Hexagonal Cs3Cl2Br from first principles

This crystal was built from Rb3Cl2Br (P-6m2; itself a randomly generated crystal) by replacing Rb by Cs.

PBE: plane-wave DFT (VASP), gave the structure
G0W0@LDA: many-body GW (ABINIT), at the PBE geometry
PET-MAD-S 1.6: machine-learned potential, relaxed for itself
r2SCAN: meta-GGA DFT (Quantum ESPRESSO), at the PBE geometry

The G0W0@LDA gap is rough, as its k-mesh is coarse. The formation energy's elemental references include the Br2 molecule.

Property | Method and value
Band gap (eV) | PBE gives 4.36, G0W0@LDA gives 6.76, r2SCAN gives 4.83
Formation energy (eV/atom) | PBE gives −1.925, PET-MAD-S 1.6 gives −2.188
Volume per atom (Å³) | PBE gives 46.11, PET-MAD-S 1.6 gives 44.32
Mean static permittivity | PBE gives 6.4
Bulk modulus (GPa) | PBE gives 11, PET-MAD-S 1.6 gives 14
Harmonic-mean electron mass (m_e) | PBE gives 0.419, r2SCAN gives 0.421

In PBE the gap is direct; the valence edge is mainly Br p.

At 0 K, PBE finds no imaginary vibration at the zone centre.

The crystal is hexagonal (P-6m2). Its primitive cell in JSON:
{"lattice_angstrom": [[4.9191, 0.0, 0.0], [-2.4595, 4.26, 0.0], [0.0, 0.0, 13.2017]], "species": ["Cl", "Cl", "Br", "Cs", "Cs", "Cs"], "fractional": [[0.3333, 0.6667, 0.336], [0.3333, 0.6667, 0.664], [0.0, 0.0, 0.0], [0.6667, 0.3333, 0.1742], [0.6667, 0.3333, 0.5], [0.6667, 0.3333, 0.8258]]}

Computing times, on virtual CPUs of a shared server
Method | k-points | One run
PBE (VASP) | 6×6×2 | not given
r2SCAN (Quantum ESPRESSO) | 6×6×2 | 6.3 min on 1 CPU
HSE06@PBE (GPAW) | 3×3×1 | not given
G0W0@LDA (ABINIT) | 3×3×1 | not given
PET-MAD-S 1.6 | n/a | under 1 s on 1 CPU
One run is the wall time to compute the 6-atom cell from scratch, at fixed geometry with those k-points, plus any analysis of its bands, orbitals and charges, which differs between methods.